Relaxed structures from a DFT study of interstitial H near the interface of monoclinic HfO2(001) on amorphous SiO2

They can include metastable forms and reference structures, such as a clean host or a free molecule. Learned potentials proposed many of the starting structures, and made any amorphous part.

A periodic cell (HHf50O178Si39, net moment 1 μB), relaxed in r2SCAN:
268
Lattice="11.4649 0 0 0.1224 11.5557 0 0 0 26.6217" pbc="T T T"
O 0.517 4.086 0.039
O 10.477 1.84 0.09
O 2.864 8.649 0.078
O 7.921 8.848 0.105
O 3.433 11.325 0.076
O 1.154 6.738 0.19
O 6.13 4.17 0.289
O 2.761 2.3 0.498
O 9.633 5.3 0.527
O 0.571 9.316 0.498
O 7.434 0.259 0.611
O 5.442 7.019 0.745
Hf 5.659 11.411 0.68
Hf 3.531 6.787 0.941
Hf 9.979 9.023 0.967
Hf 0.763 2.239 1.21
Hf 7.739 4.499 1.227
Hf 9.106 0.794 1.39
Hf 4.708 3.199 1.375
Hf 2.391 10.104 1.537
Hf 0.119 5.589 1.573
O 3.593 4.904 1.738
Hf 6.808 7.994 1.67
O 1.174 0.319 1.761
O 8.291 2.695 1.793
O 5.841 9.734 1.88
O 10.618 7.362 1.992
O 5.458 1.453 2.352
O 10.115 10.697 2.387
O 0.899 3.779 2.531
O 7.734 6.17 2.452
O 3.276 8.361 2.554
O 10.798 1.754 2.728
O 8.6 8.675 2.714
O 6.28 4.029 2.811
O 1.665 6.281 2.809
O 3.845 10.975 2.762
O 3.53 2.861 3.221
O 10.318 5.125 3.226
O 8.127 0.566 3.274
O 1.234 9.743 3.261
O 5.875 7.587 3.489
Hf 0.199 0.01 3.643
Hf 7.129 2.302 3.676
Hf 2.606 4.626 3.688
Hf 9.482 6.977 3.702
Hf 4.822 9.358 3.737
Hf 3.96 1.061 4.018
Hf 10.846 3.36 4.145
Hf 1.76 7.94 4.119
Hf 8.654 10.309 4.087
Hf 6.306 5.694 4.164
O 1.923 0.794 4.395
O 6.641 10.038 4.445
O 8.841 3.046 4.493
O 4.308 5.398 4.464
O 11.215 7.564 4.553
O 5.853 1.321 5.023
O 10.536 10.557 5.035
O 1.298 3.642 5.09
O 8.21 5.934 5.107
O 3.636 8.254 5.148
O 11.136 1.474 5.327
O 4.359 10.731 5.337
O 6.587 3.787 5.376
O 2.05 6.084 5.406
O 8.937 8.392 5.365
O 3.582 2.049 5.896
O 1.351 8.977 5.912
O 8.267 11.303 5.919
O 10.486 4.385 5.954
O 5.945 6.593 6.047
Hf 1.579 1.741 6.276
Hf 8.466 4.059 6.34
Hf 10.838 8.623 6.334
Hf 6.267 10.964 6.287
Hf 3.915 6.36 6.37
Hf 9.893 0.42 6.7
Hf 5.306 2.752 6.707
Hf 3.095 9.656 6.734
Hf 0.762 5.066 6.778
Hf 7.69 7.349 6.781
O 2.125 11.449 7.029
O 8.956 2.239 7.119
O 4.352 4.535 7.129
O 6.702 9.125 7.089
O 11.304 6.859 7.225
O 6.199 1.051 7.647
O 10.869 10.279 7.634
O 1.641 3.355 7.702
O 8.565 5.654 7.763
O 3.993 7.958 7.758
O 0.088 1.294 7.94
O 4.769 10.523 7.923
O 7.004 3.63 7.987
O 2.433 5.92 8.034
O 9.339 8.196 8.025
O 8.815 0.085 8.512
O 4.268 2.434 8.534
O 1.995 9.301 8.499
O 11.144 4.711 8.617
O 6.656 7.036 8.678
Hf 7.9 1.876 8.896
Hf 5.655 8.809 8.934
Hf 1.076 11.116 8.868
Hf 3.31 4.211 8.969
Hf 10.219 6.517 9.063
Hf 4.693 0.599 9.277
Hf 9.37 9.834 9.348
Hf 0.15 2.896 9.364
Hf 7.089 5.208 9.43
Hf 2.483 7.557 9.447
O 2.695 0.252 9.659
O 7.381 9.537 9.715
O 9.625 2.442 9.859
O 5.083 4.893 9.854
O 0.518 7.104 9.912
O 6.581 0.839 10.243
O 11.25 10.127 10.195
O 2.014 3.174 10.295
O 8.954 5.383 10.398
O 4.419 7.733 10.385
O 0.448 0.992 10.536
O 7.32 3.294 10.529
O 5.124 10.232 10.504
O 2.817 5.601 10.632
O 9.678 7.919 10.722
O 4.307 1.615 11.067
O 2.1 8.843 11.101
O 8.958 10.955 11.129
O 11.243 3.867 11.255
Hf 2.302 1.207 11.522
O 6.703 6.113 11.517
Hf 9.204 3.626 11.586
Hf 4.697 5.918 11.627
Hf 7.049 10.457 11.594
Hf 0.104 8.251 11.704
Hf 6.12 2.193 11.787
Hf 10.742 11.534 11.824
Hf 3.844 9.466 11.894
Hf 1.544 4.589 12.029
O 3.018 11.144 12.349
Hf 8.403 7.027 12.37
O 7.515 8.756 12.363
O 4.995 3.849 12.486
O 1.453 6.879 12.565
O 10.993 9.834 12.705
O 9.63 1.655 12.786
O 2.526 2.886 12.84
O 7.2 0.665 12.869
O 7.597 3.071 13.043
O 3.997 7.715 13.002
O 0.689 0.662 13.135
O 9.345 4.933 13.09
O 5.449 10.499 13.079
O 10.475 7.07 13.165
O 3.277 5.394 13.27
Si 3.983 3.092 13.54
O 4.763 1.586 13.607
Si 8.241 1.702 13.638
Si 2.704 6.886 13.588
O 0.47 4.781 13.657
Si 10.58 5.583 13.936
Si 5.02 0.035 14.237
O 1.589 9.827 14.258
O 8.068 6.931 14.352
Si 0.828 11.298 14.456
O 10.781 11.046 15.042
O 3.861 3.514 15.05
O 2.28 7.405 15.066
O 3.923 11.011 15.085
O 8.197 1.671 15.261
O 6.135 0.233 15.379
O 10.395 5.393 15.538
Si 1.582 8.799 15.528
O 8.93 9.145 15.519
O 1.524 0.422 15.702
Si 8.217 7.685 15.752
O 11.491 8.646 15.922
Si 10.326 9.792 15.979
Si 6.882 1.38 16.219
Si 2.891 11.117 16.307
O 5.985 2.734 16.399
O 6.757 7.861 16.402
Si 4.594 3.582 16.475
O 2.407 9.6 16.687
O 4.775 5.159 16.763
O 9.041 6.943 16.969
Si 10.252 5.881 17.07
O 3.526 2.971 17.512
O 10.212 10.338 17.48
O 3.41 0.318 17.57
O 0.163 6.583 17.558
O 4.561 7.715 17.64
O 7.198 0.786 17.688
Si 6.069 8.33 17.769
O 6.297 9.918 17.849
Si 4.202 6.151 17.915
O 2.624 5.983 18.115
O 9.999 4.723 18.223
Si 3.069 1.693 18.37
O 1.49 1.709 18.683
Si 7.017 11.089 18.704
Si 1.209 6.377 18.765
Si 10.05 10.589 19.053
H 6.616 3.167 19.15
O 4.986 5.673 19.246
O 6.642 7.722 19.176
O 10.727 0.379 19.439
O 8.453 10.687 19.361
O 1.352 7.731 19.618
O 3.96 1.741 19.7
Si 10.703 4.401 19.683
O 0.651 5.195 19.717
Si 0.37 1.478 19.837
O 10.745 9.38 19.888
O 5.934 11.395 19.861
O 11.003 2.847 19.967
Si 6.141 6.458 20.051
O 7.394 5.496 20.327
O 1.805 10.15 20.44
Si 0.726 8.929 20.476
Si 4.808 0.794 20.687
O 9.797 4.876 20.941
O 1.169 1.023 21.196
O 5.826 1.714 21.525
O 5.456 6.841 21.48
O 3.666 -0.001 21.557
Si 8.327 5.031 21.562
Si 2.18 11.256 21.58
O 5.211 4.206 21.964
O 0.542 8.489 22.03
O 7.739 3.608 22.139
Si 6.237 3.015 22.366
Si 5.019 5.708 22.553
O 8.292 6.195 22.714
O 1.692 10.622 23.015
O 3.526 5.835 23.092
Si 0.729 9.337 23.395
O 5.983 5.823 23.85
O 6.05 2.503 23.902
O 10.754 9.806 23.938
Si 7.371 6.601 24.004
O 10.109 0.698 24.315
O 1.682 4.697 24.345
O 7.087 8.164 24.261
O 11.224 2.983 24.401
Si 3.196 5.185 24.549
O 8.257 10.411 24.488
O 3.519 1.435 24.574
O 1.321 8.407 24.578
O 10.677 5.495 24.747
Si 9.787 10.763 24.79
Si 4.792 2.441 24.893
O 4.111 3.895 24.926
Si 0.31 4.36 25.052
Si 11.075 1.609 25.191
O 8.113 6.022 25.332
Si 7.251 9.417 25.292
O 1.11 1.063 25.651
O 3.433 6.234 25.697
O 5.919 10.204 25.712
Si 9.665 6.214 25.776
Si 2.743 1.095 25.962
O 10.118 7.726 25.993
Si 1.364 8.221 26.178
O 5.2 1.835 26.362
O 9.956 10.768 26.408

A periodic cell (HHf50O178Si39, charge +1), relaxed in r2SCAN:
268
Lattice="11.4649 0 0 0.1224 11.5557 0 0 0 26.6217" pbc="T T T"
O 10.487 1.843 0.105
O 0.526 4.089 0.051
O 2.874 8.651 0.091
O 7.93 8.849 0.113
O 3.445 11.331 0.089
O 1.164 6.739 0.203
O 6.146 4.175 0.301
O 2.773 2.308 0.506
O 9.639 5.307 0.532
O 0.581 9.321 0.516
O 7.444 0.262 0.623
Hf 5.669 11.415 0.7
O 5.455 7.024 0.751
Hf 3.546 6.792 0.956
Hf 9.99 9.026 0.982
Hf 0.775 2.243 1.224
Hf 7.754 4.5 1.244
Hf 9.115 0.797 1.405
Hf 4.723 3.204 1.389
Hf 0.129 5.591 1.586
Hf 2.404 10.108 1.551
Hf 6.82 7.996 1.682
O 1.189 0.324 1.777
O 8.303 2.696 1.811
O 3.61 4.91 1.755
O 5.856 9.737 1.895
O 10.628 7.363 2.004
O 5.469 1.457 2.363
O 10.127 10.699 2.401
O 0.91 3.782 2.545
O 7.745 6.173 2.467
O 3.289 8.364 2.568
O 10.811 1.756 2.743
O 8.611 8.678 2.727
O 6.291 4.03 2.825
O 1.675 6.283 2.823
O 3.859 10.977 2.776
O 3.539 2.861 3.232
O 10.324 5.124 3.236
O 8.136 0.566 3.288
O 1.246 9.745 3.274
O 5.883 7.586 3.499
Hf 0.21 0.011 3.655
Hf 7.141 2.303 3.69
Hf 2.618 4.628 3.7
Hf 9.492 6.978 3.713
Hf 4.835 9.358 3.75
Hf 3.972 1.063 4.03
Hf 1.772 7.942 4.13
Hf 8.666 10.31 4.099
Hf 10.857 3.362 4.156
Hf 6.316 5.696 4.176
O 1.936 0.792 4.413
O 8.853 3.046 4.509
O 4.319 5.396 4.482
O 6.654 10.035 4.463
O 11.227 7.565 4.567
O 5.864 1.321 5.039
O 10.547 10.557 5.05
O 1.309 3.643 5.105
O 8.22 5.935 5.122
O 3.647 8.254 5.163
O 11.149 1.475 5.342
O 6.598 3.787 5.391
O 2.061 6.086 5.421
O 8.948 8.394 5.379
O 4.371 10.731 5.353
O 3.594 2.054 5.91
O 1.363 8.983 5.924
O 8.279 11.307 5.933
O 10.497 4.391 5.966
O 5.956 6.598 6.06
Hf 1.592 1.743 6.286
Hf 8.478 4.063 6.348
Hf 10.852 8.627 6.342
Hf 6.28 10.967 6.299
Hf 3.927 6.362 6.381
Hf 9.906 0.422 6.709
Hf 5.317 2.753 6.719
Hf 3.108 9.658 6.745
Hf 0.774 5.069 6.786
Hf 7.701 7.352 6.79
O 8.971 2.242 7.136
O 4.365 4.536 7.148
O 6.716 9.13 7.11
O 2.144 11.454 7.053
O 11.318 6.863 7.24
O 6.213 1.054 7.665
O 1.654 3.359 7.719
O 10.882 10.283 7.65
O 8.576 5.659 7.779
O 4.005 7.962 7.774
O 4.782 10.525 7.943
O 0.102 1.296 7.955
O 7.015 3.633 7.999
O 2.445 5.925 8.05
O 9.352 8.199 8.039
O 8.826 0.085 8.527
O 2.003 9.3 8.512
O 4.277 2.43 8.554
O 11.153 4.712 8.63
O 6.662 7.038 8.691
Hf 7.913 1.877 8.901
Hf 5.666 8.811 8.946
Hf 1.09 11.115 8.878
Hf 3.32 4.21 8.978
Hf 10.236 6.521 9.067
Hf 4.708 0.597 9.291
Hf 0.168 2.897 9.37
Hf 7.096 5.211 9.431
Hf 9.38 9.836 9.353
Hf 2.492 7.559 9.452
O 2.714 0.234 9.693
O 7.395 9.532 9.738
O 9.642 2.443 9.874
O 5.093 4.894 9.869
O 0.53 7.111 9.928
O 11.258 10.125 10.211
O 6.596 0.837 10.262
O 2.028 3.169 10.316
O 8.96 5.394 10.417
O 4.424 7.734 10.404
O 0.465 0.99 10.549
O 7.333 3.296 10.536
O 5.141 10.23 10.53
O 2.825 5.6 10.646
O 9.689 7.919 10.739
O 4.323 1.614 11.095
O 2.106 8.859 11.117
O 8.967 10.96 11.146
O 11.258 3.882 11.263
Hf 2.316 1.201 11.535
O 6.711 6.118 11.526
Hf 9.225 3.646 11.575
Hf 4.707 5.93 11.629
Hf 7.065 10.447 11.608
Hf 0.114 8.256 11.714
Hf 6.136 2.198 11.786
Hf 10.756 11.528 11.823
Hf 3.843 9.47 11.906
Hf 1.559 4.59 12.036
Hf 8.419 7.02 12.36
O 7.54 8.753 12.387
O 3.055 11.16 12.407
O 5.012 3.845 12.5
O 1.463 6.886 12.578
O 11.01 9.841 12.73
O 9.659 1.656 12.803
O 7.212 0.664 12.907
O 2.538 2.88 12.86
O 7.612 3.079 13.049
O 4 7.733 13.027
O 0.694 0.659 13.15
O 9.367 4.927 13.103
O 5.479 10.487 13.117
O 10.485 7.075 13.186
O 3.293 5.401 13.285
Si 3.997 3.091 13.54
Si 8.265 1.713 13.615
Si 2.712 6.891 13.601
O 4.788 1.585 13.652
O 0.493 4.786 13.675
Si 10.599 5.585 13.943
Si 5.006 0.024 14.245
O 1.589 9.825 14.287
O 8.062 6.901 14.352
Si 0.824 11.293 14.465
O 3.889 3.512 15.057
O 2.282 7.402 15.088
O 3.93 10.993 15.117
O 10.78 11.049 15.078
O 8.19 1.709 15.266
O 6.103 0.23 15.453
O 10.409 5.397 15.55
O 8.93 9.127 15.504
Si 1.585 8.794 15.55
O 1.521 0.423 15.714
Si 8.217 7.666 15.735
O 11.494 8.649 15.962
Si 10.319 9.777 15.98
Si 6.842 1.451 16.124
Si 2.88 11.115 16.32
O 6.755 7.871 16.391
O 5.978 2.756 16.49
Si 4.561 3.616 16.494
O 2.4 9.601 16.717
O 4.765 5.185 16.772
O 9.021 6.933 16.974
Si 10.245 5.882 17.076
O 3.501 2.994 17.523
O 10.126 10.318 17.489
O 3.408 0.333 17.576
O 0.137 6.599 17.595
O 4.552 7.74 17.638
O 7.292 0.817 17.712
Si 6.069 8.315 17.755
O 6.33 9.928 17.834
Si 4.187 6.177 17.924
H 8.008 1.329 18.123
O 2.612 5.999 18.112
O 9.991 4.711 18.221
Si 3.052 1.705 18.372
O 1.478 1.72 18.695
Si 1.2 6.377 18.781
Si 7 10.976 18.82
Si 10.08 10.566 19.064
O 4.982 5.702 19.245
O 6.632 7.753 19.182
O 10.711 0.389 19.405
O 8.467 10.731 19.418
O 1.361 7.72 19.647
O 3.966 1.757 19.689
Si 10.696 4.405 19.686
O 0.657 5.174 19.716
Si 0.357 1.487 19.844
O 10.763 9.374 19.901
O 5.904 11.4 19.88
O 10.963 2.839 19.959
Si 6.138 6.475 20.061
O 7.392 5.508 20.313
Si 0.747 8.92 20.508
O 1.812 10.153 20.457
Si 4.781 0.833 20.717
O 9.793 4.894 20.936
O 1.14 1.019 21.2
O 5.848 1.748 21.486
O 5.456 6.858 21.486
O 3.647 0.037 21.576
Si 8.324 5.055 21.562
Si 2.162 11.263 21.604
O 5.213 4.225 21.963
O 7.74 3.625 22.128
O 0.548 8.49 22.054
Si 6.239 3.038 22.374
Si 5.021 5.725 22.568
O 8.288 6.224 22.7
O 1.685 10.629 23.031
O 3.529 5.852 23.104
Si 0.726 9.339 23.424
O 6.047 2.49 23.888
O 5.998 5.833 23.85
O 10.746 9.808 23.944
Si 7.381 6.621 24.009
O 10.121 0.701 24.326
O 7.089 8.181 24.263
O 11.23 2.986 24.413
O 1.694 4.69 24.353
O 8.259 10.424 24.5
O 3.525 1.438 24.583
Si 3.202 5.189 24.561
O 1.327 8.414 24.598
O 10.694 5.503 24.755
Si 9.789 10.771 24.807
Si 4.799 2.442 24.903
O 4.133 3.903 24.914
Si 0.32 4.362 25.064
Si 11.085 1.613 25.206
O 8.133 6.035 25.321
Si 7.255 9.428 25.308
O 1.12 1.065 25.662
O 3.441 6.232 25.71
O 5.923 10.211 25.726
Si 9.68 6.223 25.783
Si 2.753 1.099 25.975
O 10.133 7.734 26.003
Si 1.373 8.224 26.2
O 5.214 1.843 26.368
O 9.965 10.771 26.422

A periodic cell (HHf50O178Si39, charge -1), relaxed in r2SCAN:
268
Lattice="11.4649 0 0 0.1224 11.5557 0 0 0 26.6217" pbc="T T T"
O 10.48 1.829 0.105
O 0.52 4.071 0.058
O 2.862 8.637 0.08
O 7.924 8.813 0.106
O 3.434 11.309 0.083
O 1.183 6.71 0.249
O 6.127 4.153 0.308
O 2.762 2.281 0.514
O 9.625 5.287 0.532
O 0.57 9.288 0.505
O 7.441 0.244 0.622
Hf 5.673 11.387 0.647
O 5.448 6.997 0.759
Hf 3.533 6.771 0.943
Hf 9.976 9.007 0.974
Hf 0.763 2.228 1.221
Hf 7.736 4.49 1.24
Hf 9.113 0.783 1.402
Hf 4.7 3.182 1.386
Hf 2.385 10.089 1.542
Hf 0.109 5.568 1.591
Hf 6.802 7.99 1.677
O 1.165 0.302 1.769
O 8.288 2.686 1.805
O 3.583 4.896 1.754
O 5.818 9.725 1.874
O 10.61 7.347 2.007
O 5.449 1.441 2.367
O 10.11 10.686 2.406
O 7.727 6.165 2.464
O 0.888 3.764 2.55
O 3.264 8.345 2.564
O 10.793 1.743 2.741
O 8.591 8.672 2.722
O 6.273 4.022 2.827
O 3.82 10.961 2.786
O 1.639 6.261 2.851
O 3.521 2.854 3.231
O 10.301 5.115 3.241
O 8.126 0.564 3.287
O 1.224 9.733 3.271
O 5.87 7.586 3.501
Hf 0.195 0.001 3.654
Hf 7.121 2.295 3.687
Hf 2.598 4.619 3.706
Hf 9.471 6.973 3.711
Hf 4.811 9.355 3.747
Hf 3.953 1.053 4.027
Hf 1.749 7.932 4.133
Hf 8.646 10.306 4.098
Hf 10.835 3.353 4.16
Hf 6.295 5.691 4.175
O 1.912 0.799 4.405
O 6.628 10.05 4.445
O 8.829 3.047 4.506
O 4.297 5.398 4.48
O 11.201 7.566 4.567
O 5.844 1.322 5.037
O 10.527 10.558 5.049
O 1.287 3.645 5.106
O 8.198 5.937 5.118
O 3.626 8.257 5.16
O 11.126 1.478 5.34
O 4.348 10.734 5.347
O 6.575 3.791 5.392
O 2.043 6.087 5.433
O 8.921 8.396 5.368
O 3.573 2.054 5.906
O 1.34 8.978 5.925
O 8.258 11.299 5.935
O 10.475 4.387 5.968
O 5.934 6.59 6.06
Hf 1.568 1.751 6.29
Hf 10.823 8.634 6.341
Hf 6.253 10.973 6.297
Hf 8.453 4.07 6.354
Hf 3.904 6.366 6.389
Hf 9.879 0.433 6.715
Hf 5.292 2.762 6.723
Hf 3.083 9.664 6.747
Hf 0.749 5.074 6.796
Hf 7.675 7.358 6.788
O 2.109 11.456 7.033
O 8.939 2.251 7.128
O 4.341 4.545 7.149
O 6.669 9.124 7.078
O 11.289 6.869 7.231
O 10.858 10.29 7.647
O 6.187 1.062 7.659
O 1.63 3.366 7.718
O 8.552 5.668 7.771
O 3.982 7.967 7.771
O 0.077 1.311 7.948
O 4.754 10.539 7.93
O 6.991 3.644 8.007
O 9.324 8.215 8.018
O 2.423 5.931 8.06
O 8.821 0.117 8.528
O 4.254 2.45 8.544
O 1.991 9.318 8.516
O 11.134 4.73 8.632
O 6.651 7.057 8.697
Hf 7.891 1.898 8.916
Hf 5.643 8.828 8.945
Hf 1.067 11.136 8.88
Hf 3.295 4.225 8.998
Hf 10.205 6.539 9.066
Hf 4.68 0.619 9.29
Hf 0.135 2.914 9.384
Hf 9.365 9.851 9.354
Hf 7.07 5.226 9.454
Hf 2.478 7.573 9.469
O 2.681 0.286 9.659
O 7.362 9.611 9.67
O 9.608 2.481 9.869
O 5.065 4.9 9.882
O 0.504 7.13 9.914
O 11.248 10.151 10.206
O 6.565 0.872 10.256
O 1.996 3.196 10.316
O 8.94 5.418 10.405
O 4.414 7.751 10.401
O 0.431 1.014 10.536
O 5.105 10.257 10.505
O 7.31 3.32 10.556
O 2.806 5.616 10.665
O 9.657 7.971 10.694
O 4.296 1.651 11.075
O 2.099 8.859 11.116
O 8.951 10.976 11.133
O 11.225 3.886 11.276
Hf 2.287 1.239 11.533
O 6.681 6.112 11.528
Hf 9.188 3.659 11.617
Hf 7.027 10.508 11.577
Hf 4.675 5.929 11.667
Hf 0.096 8.284 11.7
Hf 10.608 0.004 11.839
Hf 6.102 2.226 11.816
Hf 3.847 9.482 11.913
Hf 1.515 4.618 12.081
Hf 8.391 7.072 12.338
O 7.433 8.768 12.261
O 3.018 11.165 12.333
O 4.974 3.868 12.547
O 1.439 6.893 12.566
O 10.979 9.861 12.709
O 9.617 1.687 12.79
O 7.191 0.694 12.871
O 2.512 2.911 12.866
O 3.982 7.72 13.013
O 0.711 0.722 13.106
O 7.587 3.094 13.07
O 9.284 5.005 13.089
O 10.464 7.105 13.097
O 5.444 10.52 13.082
O 3.242 5.414 13.325
O 4.743 1.584 13.623
Si 3.961 3.091 13.594
Si 2.674 6.917 13.611
Si 8.232 1.721 13.656
O 0.399 4.818 13.674
Si 10.522 5.657 13.95
Si 5.016 0.035 14.263
O 8.109 7.146 14.306
O 1.584 9.907 14.254
Si 0.859 11.392 14.454
O 10.797 11.2 15.007
O 3.824 3.458 15.117
O 2.22 7.476 15.058
O 3.934 10.976 15.107
O 8.197 1.672 15.273
O 6.14 0.237 15.387
O 10.287 5.563 15.527
Si 1.511 8.866 15.52
O 8.847 9.44 15.486
O 1.582 0.51 15.677
Si 8.219 7.926 15.702
O 11.4 8.764 15.828
Si 10.299 9.967 15.962
Si 6.894 1.37 16.249
O 6.736 7.937 16.332
Si 2.89 11.145 16.321
O 5.984 2.712 16.434
Si 4.589 3.556 16.535
O 2.324 9.653 16.696
O 4.782 5.14 16.761
O 9.128 7.315 16.896
Si 10.201 6.108 17.076
O 0.213 6.702 17.441
O 10.319 10.511 17.467
O 3.435 0.322 17.577
O 3.566 2.953 17.618
O 4.576 7.698 17.625
O 7.235 0.752 17.696
Si 6.089 8.3 17.757
Si 4.176 6.139 17.903
O 6.348 9.882 17.9
O 2.605 5.977 18.046
O 9.794 5.112 18.237
Si 3.091 1.658 18.457
Si 1.131 6.213 18.678
Si 7.112 11.049 18.721
O 1.535 1.637 18.812
H 9.902 2.962 18.781
O 6.67 7.622 19.128
Si 10.17 10.633 19.07
O 4.931 5.647 19.245
O 0.579 4.87 19.332
O 8.557 10.654 19.346
Si 10.57 4.072 19.518
O 10.793 0.398 19.595
O 4.024 1.625 19.761
O 1.244 7.43 19.751
O 10.861 9.352 19.796
O 6.073 11.353 19.912
Si 6.135 6.381 20.022
Si 0.484 1.456 20.071
O 7.33 5.368 20.317
O 11.362 2.845 20.519
Si 0.742 8.755 20.484
O 1.947 9.864 20.49
Si 4.888 0.681 20.731
O 9.783 4.747 20.844
O 1.343 0.765 21.292
Si 8.359 4.939 21.493
O 5.466 6.791 21.46
O 5.841 1.635 21.606
Si 2.332 10.998 21.601
O 3.935 11.325 21.565
O 5.204 4.139 21.987
O 0.436 8.42 22.055
O 7.745 3.551 22.158
Si 6.255 2.967 22.39
Si 5.04 5.66 22.536
O 8.315 6.133 22.65
O 3.553 5.805 23.102
O 1.859 10.385 23.056
Si 0.757 9.225 23.411
O 6.01 5.791 23.829
O 6.073 2.489 23.945
Si 7.413 6.551 23.939
O 10.846 9.818 24.006
O 7.131 8.119 24.233
O 10.101 0.691 24.339
O 11.223 2.978 24.42
O 1.712 4.664 24.375
O 8.305 10.357 24.489
O 3.528 1.425 24.59
Si 3.222 5.167 24.557
O 1.289 8.255 24.598
O 10.72 5.5 24.769
Si 9.822 10.745 24.81
Si 4.804 2.428 24.912
O 4.128 3.882 24.975
Si 0.33 4.346 25.062
Si 11.076 1.603 25.199
O 8.143 5.987 25.287
Si 7.28 9.366 25.27
O 1.111 1.054 25.663
O 3.446 6.226 25.702
O 5.954 10.172 25.693
Si 9.673 6.195 25.774
Si 2.744 1.081 25.969
O 10.124 7.705 26.015
Si 1.363 8.179 26.197
O 5.203 1.813 26.383
O 9.958 10.759 26.436
